Relaxed structures: C2/c Y2MoO6(100) on I4/mmm Ca4Sb2O(001)

2 cells of Y2MoO6(100) on 5 of Ca4Sb2O(001), with [010] along [2-10]; the film is strained by −1.9% and −4.7% in the plane and +2.4% along its normal. The learned potential PET-MAD placed the film on the substrate, for up to three pairs of terminations. DFT then relaxed up to 6 Å on each side of the interface, with the rest of the substrate held and the rest of the film rigid, and the same atoms of each slab alone.

The interface (60 Ca, 24 Mo, 159 O, 30 Sb and 48 Y atoms), relaxed in r2SCAN+rVV10:
321
Lattice="4.679 9.358 0 -9.358 4.679 0 0 0 60.48" pbc="T T F"
Ca 0 0 6.838
Ca -4.679 4.679 6.838
Ca 0 4.679 6.838
Ca -4.679 9.357 6.838
Ca 0 9.357 6.838
Sb -2.343 2.341 7.074
Sb -7.022 7.02 7.074
Sb -2.343 7.02 7.074
Sb 2.336 7.02 7.074
Sb -2.343 11.699 7.074
O -4.679 4.677 9.307
O 0 4.677 9.307
O -4.679 9.356 9.307
O 0 9.356 9.307
O 4.679 9.356 9.307
Ca -4.678 2.338 9.364
Ca 0.001 2.338 9.364
Ca -7.02 4.676 9.363
Ca -2.341 4.676 9.363
Ca 2.338 4.676 9.363
Ca -4.678 7.017 9.364
Ca 0.001 7.017 9.364
Ca -2.341 9.355 9.363
Ca 2.338 9.355 9.363
Ca -4.678 11.696 9.364
Sb -2.34 2.34 11.631
Sb -7.018 7.019 11.631
Sb -2.339 7.019 11.631
Sb 2.34 7.019 11.631
Sb -2.34 11.697 11.631
Ca 0 0 12.053
Ca -4.679 4.679 12.053
Ca 0 4.679 12.053
Ca -4.679 9.358 12.053
Ca 0 9.358 12.053
Ca -2.34 2.34 14.807
Ca -7.018 7.019 14.807
Ca -2.339 7.019 14.807
Ca 2.34 7.019 14.807
Ca -2.34 11.697 14.807
Sb 0 0 15.229
Sb -4.679 4.679 15.229
Sb 0 4.679 15.229
Sb -4.679 9.358 15.229
Sb 0 9.358 15.229
Ca -4.679 2.339 17.493
O -2.34 2.34 17.493
Ca 0 2.34 17.493
Ca -7.018 4.679 17.493
Ca -2.34 4.679 17.493
Ca 2.339 4.679 17.493
O -7.018 7.019 17.493
Ca -4.679 7.019 17.493
O -2.339 7.019 17.493
Ca 0 7.018 17.493
O 2.34 7.019 17.493
Ca -2.34 9.358 17.493
Ca 2.339 9.358 17.493
Ca -4.679 11.697 17.493
O -2.34 11.697 17.493
Sb 0 0 19.757
Sb -4.679 4.679 19.757
Sb 0 4.679 19.757
Sb -4.679 9.358 19.757
Sb 0 9.358 19.757
Ca -2.34 2.34 20.179
Ca -7.018 7.019 20.179
Ca -2.339 7.019 20.179
Ca 2.34 7.019 20.179
Ca -2.34 11.697 20.179
Ca 0 0 22.933
Ca -4.679 4.679 22.933
Ca 0 4.679 22.933
Ca -4.679 9.358 22.933
Ca 0 9.358 22.933
Sb -2.34 2.34 23.355
Sb -7.018 7.019 23.355
Sb -2.339 7.019 23.355
Sb 2.34 7.019 23.355
Sb -2.34 11.697 23.355
O -4.669 4.664 25.443
O -0.013 4.688 25.382
Ca -4.67 2.38 25.611
Ca 0.005 2.377 25.582
O -9.335 4.676 25.613
Ca -6.988 4.7 25.625
Ca -2.336 4.681 25.613
Ca 2.311 4.682 25.614
Ca -4.676 6.998 25.579
Ca -0.007 6.971 25.577
O -4.684 9.386 25.606
Ca -2.369 9.351 25.567
O -0.008 9.364 25.642
Ca 2.371 9.365 25.569
Ca -4.672 11.711 25.659
Sb -7.012 7.032 27.721
Sb -2.297 7.095 27.823
Sb -2.41 2.259 27.894
Sb 2.414 7.101 28.016
Ca -0.005 9.292 27.958
Ca 0.009 0.187 28.197
Ca -4.724 9.264 28.171
Sb -2.376 11.632 28.274
Ca -4.498 4.742 28.567
Ca -0.162 4.699 28.67
O -8.993 5.329 30.386
O 0.331 6.114 30.439
O -4.544 8.779 30.355
O -4.315 3.317 30.451
O 0.004 3.344 30.487
O -2.072 5.038 30.516
O -4.692 5.885 30.547
O -6.91 7.293 30.771
Y 2.238 6.981 31.433
Y -2.478 9.33 31.4
Y 1.201 10.713 31.423
Y -3.492 12.848 31.469
Mo 0.241 2.042 31.6
Mo -0.97 5.775 31.636
Mo -5.643 8.086 31.635
Mo -4.517 4.577 31.707
O -1.425 1.918 32.324
O -1.762 7.296 32.258
O -6.497 9.546 32.305
O -0.559 9.78 32.31
O -6.161 4.239 32.398
O 1.923 8.912 32.41
O -5.263 12.036 32.455
O -2.779 11.154 32.555
O -3.962 2.747 32.947
O -0.743 4.531 32.92
O -8.637 5.002 32.913
O -3.289 5.15 32.918
O 0.784 6.508 32.946
O -5.391 6.774 32.922
O -3.924 8.783 32.883
O 1.205 2.742 32.988
Y 0.157 8.349 33.973
Y 3.515 9.151 34.006
Y -1.158 11.525 34.032
Y -2.25 3.391 34.118
Y 1.288 4.714 34.082
Y -6.97 5.736 34.117
Y -3.377 7.055 34.097
Y -4.514 10.613 34.053
O -1.734 1.585 35.229
O -6.417 3.935 35.242
O -1.607 7.709 35.212
O -6.311 10.033 35.233
O -0.234 3.642 35.41
O -2.339 5.275 35.403
O -4.907 5.98 35.407
O -7.018 7.611 35.409
O 1.798 8.524 35.419
O -0.351 10.068 35.426
O -5.035 12.391 35.44
O -2.868 10.872 35.461
O -4.218 8.549 35.745
O -3.97 3.18 35.767
O -8.659 5.515 35.767
O 0.462 6.19 35.775
Mo -0.14 2.249 36.511
Mo -4.819 4.588 36.511
Mo -1.166 6.027 36.511
Mo -5.845 8.366 36.511
Y 2.618 6.984 36.737
Y -2.061 9.323 36.737
Y 1.367 10.337 36.737
Y -3.312 12.676 36.737
O -1.528 2.171 37.684
O -6.207 4.511 37.684
O -1.916 7.193 37.695
O -6.595 9.533 37.695
O 1.022 2.738 37.797
O -0.879 4.797 37.794
O -3.657 5.078 37.797
O -5.557 7.136 37.794
O 2.61 8.913 38.254
O -0.169 9.194 38.257
O -2.069 11.253 38.254
O -4.848 11.533 38.257
O -4.199 2.462 38.369
O -8.878 4.802 38.369
O 0.875 6.798 38.36
O -3.804 9.137 38.36
Y -2.416 3.655 39.315
Y 1.014 4.666 39.313
Y -7.095 5.995 39.315
Y -3.665 7.005 39.313
Mo 0.118 7.963 39.538
Mo 3.77 9.402 39.542
Mo -4.561 10.303 39.538
Mo -0.909 11.741 39.542
O -1.739 1.454 40.306
O -6.418 3.793 40.306
O -1.505 7.804 40.31
O -6.184 10.143 40.31
O -0.692 3.951 40.555
O -2.867 5.452 40.555
O -5.371 6.291 40.555
O -7.546 7.791 40.555
O 3.813 8.042 40.703
O 1.246 8.738 40.695
O -0.866 10.382 40.703
O -3.433 11.078 40.695
O -3.977 3.009 40.811
O -8.656 5.349 40.811
O 0.588 6.304 40.808
O -4.091 8.643 40.808
Y 0.087 2.494 41.987
Y -4.592 4.834 41.987
Y -1.236 5.699 41.993
Y 2.297 6.928 41.994
Y -5.915 8.039 41.993
Y -2.382 9.268 41.994
Y 1.232 10.621 41.988
Y -3.447 12.96 41.988
O -1.737 1.885 43.176
O -6.415 4.224 43.176
O -1.852 7.522 43.173
O -6.531 9.862 43.173
O 2.283 8.81 43.288
O -0.285 9.505 43.278
O -2.396 11.149 43.288
O -4.964 11.845 43.278
O -0.456 4.24 43.427
O -2.961 5.079 43.428
O -5.136 6.58 43.427
O -7.64 7.418 43.428
O -4.32 2.725 43.674
O -8.999 5.065 43.674
O 0.589 6.739 43.674
O -4.09 9.079 43.674
Mo -0.241 8.148 44.442
Mo 3.412 9.586 44.442
Mo -4.92 10.487 44.442
Mo -1.267 11.926 44.442
Y -2.162 3.525 44.667
Y 1.267 4.538 44.667
Y -6.841 5.864 44.667
Y -3.412 6.878 44.667
O -2.017 1.395 45.626
O -6.696 3.734 45.626
O -1.629 8.07 45.614
O -6.308 10.409 45.614
O 3.7 8.356 45.724
O 0.921 8.637 45.728
O -0.979 10.696 45.724
O -3.758 10.977 45.728
O -0.27 3.395 46.187
O -2.169 5.454 46.185
O -4.949 5.735 46.187
O -6.848 7.794 46.185
O -3.904 3.339 46.29
O -8.583 5.679 46.29
O 0.379 6.022 46.299
O -4.299 8.361 46.299
Y 2.162 7.215 47.245
Y -2.517 9.554 47.245
Y 0.913 10.565 47.243
Y -3.766 12.905 47.243
Mo 0.018 2.165 47.469
Mo -4.661 4.504 47.469
Mo -1.01 5.943 47.472
Mo -5.689 8.282 47.472
O -1.606 2.005 48.24
O -6.285 4.345 48.24
O -1.839 7.353 48.236
O -6.518 9.692 48.236
O 1.72 9.008 48.523
O -0.786 9.844 48.524
O -2.959 11.347 48.523
O -5.465 12.183 48.524
O 1.164 2.939 48.599
O -0.946 4.569 48.609
O -3.515 5.279 48.599
O -5.625 6.909 48.609
O -4.204 2.844 48.755
O -8.883 5.183 48.755
O 0.599 6.576 48.76
O -4.08 8.915 48.76
Y -2.473 3.543 49.922
Y 1.071 4.769 49.923
Y -7.152 5.883 49.922
Y -3.608 7.109 49.923
Y -0.008 8.37 49.929
Y 3.363 9.265 49.933
Y -4.687 10.71 49.929
Y -1.316 11.605 49.933
O -2.07 1.711 50.933
O -6.749 4.051 50.933
O -1.897 7.878 50.937
O -6.576 10.218 50.937
O -0.441 3.644 51.196
O -2.478 5.421 51.198
O -5.12 5.984 51.196
O -7.157 7.761 51.198
O 1.572 8.67 51.538
O -0.61 10.155 51.529
O -3.107 11.009 51.538
O -5.289 12.494 51.529
O -4.156 3.312 51.728
O -8.835 5.651 51.728
O 0.247 6.248 51.729
O -4.432 8.588 51.729
Y 2.341 6.866 52.417
Y -2.338 9.206 52.417
Y 1.291 10.624 52.419
Y -3.388 12.964 52.419
Mo -1.364 5.951 52.549
Mo -6.043 8.29 52.549
Mo -0.198 2.442 52.551
Mo -4.877 4.781 52.551
O -1.49 1.786 53.605
O 1.067 2.962 53.581
O -6.168 4.126 53.605
O -1.027 4.622 53.574
O -3.612 5.301 53.581
O -5.706 6.962 53.574
O -1.612 7.376 53.605
O -6.291 9.715 53.605

The strained slab of C2/c Y2MoO6(100) alone (24 Mo, 144 O and 48 Y atoms), relaxed in r2SCAN+rVV10:
216
Lattice="4.679 9.358 0 -9.358 4.679 0 0 0 38.4" pbc="T T F"
O -4.215 3.176 7.602
O -0.118 3.573 7.616
O -2.208 5.243 7.616
O -8.895 5.516 7.602
O -4.797 5.913 7.616
O 0.331 6.418 7.602
O -6.887 7.582 7.616
O -4.348 8.758 7.602
Mo 0.207 2.257 8.658
Mo -4.472 4.597 8.658
Mo -0.96 5.771 8.658
Mo -5.639 8.11 8.658
Y 2.218 6.954 8.772
Y -2.461 9.293 8.772
Y 1.168 10.703 8.773
Y -3.511 13.043 8.773
O -1.409 1.957 9.473
O -6.088 4.297 9.473
O -1.689 7.245 9.473
O -6.368 9.584 9.473
O 1.931 8.9 9.659
O -0.561 9.764 9.657
O -2.748 11.239 9.659
O -5.24 12.104 9.657
O 1.333 2.786 9.999
O -0.709 4.553 9.999
O -3.346 5.126 9.999
O -5.387 6.893 9.999
O -3.938 2.672 10.265
O -8.617 5.011 10.265
O 0.901 6.498 10.264
O -3.778 8.838 10.264
Y -2.215 3.434 11.269
Y 1.328 4.662 11.267
Y -6.894 5.773 11.269
Y -3.351 7.002 11.267
Y 0.16 8.314 11.25
Y 3.523 9.194 11.253
Y -4.519 10.654 11.25
Y -1.156 11.533 11.253
O -1.737 1.629 12.432
O -6.416 3.969 12.432
O -1.62 7.699 12.435
O -6.299 10.038 12.435
O -0.203 3.641 12.579
O -2.314 5.269 12.585
O -4.882 5.981 12.579
O -6.993 7.609 12.585
O 1.803 8.555 12.665
O -0.364 10.069 12.665
O -2.876 10.894 12.665
O -5.043 12.409 12.665
O -3.974 3.197 12.996
O -8.653 5.537 12.996
O 0.465 6.201 12.992
O -4.214 8.54 12.992
Mo -0.138 2.264 13.717
Mo -4.817 4.604 13.717
Mo -1.164 6.042 13.717
Mo -5.843 8.382 13.717
Y 2.62 6.999 13.943
Y -2.059 9.338 13.943
Y 1.369 10.352 13.943
Y -3.31 12.692 13.943
O -1.526 2.186 14.889
O -6.205 4.526 14.889
O -1.914 7.209 14.901
O -6.593 9.548 14.901
O 1.024 2.754 15.003
O -0.877 4.812 14.999
O -3.655 5.093 15.003
O -5.556 7.152 14.999
O 2.612 8.929 15.46
O -0.167 9.209 15.463
O -2.067 11.268 15.46
O -4.846 11.548 15.463
O -4.197 2.478 15.574
O -8.876 4.817 15.574
O 0.877 6.814 15.566
O -3.802 9.153 15.566
Y -2.414 3.67 16.521
Y 1.016 4.681 16.519
Y -7.093 6.01 16.521
Y -3.663 7.021 16.519
Mo 0.12 7.979 16.744
Mo 3.772 9.417 16.748
Mo -4.559 10.318 16.744
Mo -0.907 11.757 16.748
O -1.737 1.469 17.512
O -6.416 3.809 17.512
O -1.503 7.819 17.516
O -6.182 10.159 17.516
O -0.69 3.967 17.761
O -2.865 5.467 17.761
O -5.369 6.306 17.761
O -7.544 7.806 17.761
O 3.815 8.058 17.909
O 1.248 8.754 17.901
O -0.864 10.397 17.909
O -3.431 11.093 17.901
O -3.976 3.025 18.017
O -8.655 5.364 18.017
O 0.59 6.319 18.014
O -4.089 8.659 18.014
Y 0.089 2.51 19.193
Y -4.59 4.849 19.193
Y -1.234 5.714 19.199
Y 2.299 6.944 19.199
Y -5.913 8.054 19.199
Y -2.38 9.283 19.199
Y 1.234 10.636 19.194
Y -3.445 12.976 19.194
O -1.735 1.9 20.381
O -6.414 4.24 20.381
O -1.85 7.538 20.378
O -6.529 9.877 20.378
O 2.285 8.825 20.494
O -0.283 9.521 20.484
O -2.394 11.165 20.494
O -4.962 11.86 20.484
O -0.455 4.255 20.633
O -2.959 5.094 20.634
O -5.134 6.595 20.633
O -7.638 7.434 20.634
O -4.318 2.741 20.88
O -8.997 5.08 20.88
O 0.591 6.755 20.88
O -4.088 9.094 20.88
Mo -0.239 8.163 21.648
Mo 3.414 9.601 21.648
Mo -4.918 10.503 21.648
Mo -1.265 11.941 21.648
Y -2.16 3.54 21.873
Y 1.269 4.554 21.873
Y -6.839 5.88 21.873
Y -3.41 6.893 21.873
O -2.015 1.41 22.832
O -6.694 3.75 22.832
O -1.627 8.085 22.82
O -6.306 10.425 22.82
O 3.702 8.372 22.93
O 0.923 8.653 22.934
O -0.977 10.711 22.93
O -3.756 10.992 22.934
O -0.268 3.41 23.393
O -2.167 5.47 23.39
O -4.947 5.75 23.393
O -6.846 7.809 23.39
O -3.902 3.355 23.496
O -8.581 5.694 23.496
O 0.381 6.037 23.505
O -4.298 8.377 23.505
Y 0.915 10.58 24.449
Y -3.764 12.92 24.449
Y 2.164 7.23 24.451
Y -2.515 9.569 24.451
Mo 0.02 2.18 24.674
Mo -4.659 4.52 24.674
Mo -1.008 5.958 24.678
Mo -5.687 8.298 24.678
O -1.604 2.021 25.446
O -6.283 4.36 25.446
O -1.837 7.368 25.442
O -6.516 9.708 25.442
O 1.722 9.023 25.728
O -0.784 9.859 25.729
O -2.957 11.363 25.728
O -5.463 12.199 25.729
O 1.166 2.954 25.804
O -0.944 4.585 25.814
O -3.513 5.294 25.804
O -5.623 6.924 25.814
O -4.202 2.859 25.96
O -8.881 5.199 25.96
O 0.601 6.591 25.965
O -4.078 8.931 25.965
Y -2.471 3.559 27.128
Y 1.073 4.785 27.129
Y -7.15 5.898 27.128
Y -3.606 7.124 27.129
Y -0.006 8.386 27.135
Y 3.365 9.281 27.139
Y -4.685 10.725 27.135
Y -1.314 11.62 27.139
O -2.068 1.727 28.139
O -6.747 4.066 28.139
O -1.895 7.894 28.142
O -6.574 10.233 28.142
O -0.439 3.659 28.401
O -2.476 5.436 28.404
O -5.118 5.999 28.401
O -7.155 7.776 28.404
O 1.574 8.685 28.744
O -0.608 10.17 28.734
O -3.105 11.025 28.744
O -5.287 12.509 28.734
O -4.154 3.327 28.934
O -8.833 5.667 28.934
O 0.249 6.263 28.934
O -4.43 8.603 28.934
Y 2.342 6.882 29.623
Y -2.337 9.221 29.623
Y 1.293 10.64 29.624
Y -3.386 12.979 29.624
Mo -0.196 2.457 29.757
Mo -4.875 4.797 29.757
Mo -1.362 5.966 29.755
Mo -6.041 8.306 29.755
O -1.488 1.802 30.811
O 1.069 2.977 30.787
O -6.167 4.141 30.811
O -1.025 4.638 30.78
O -3.61 5.317 30.787
O -5.704 6.977 30.78
O -1.61 7.391 30.811
O -6.289 9.73 30.811
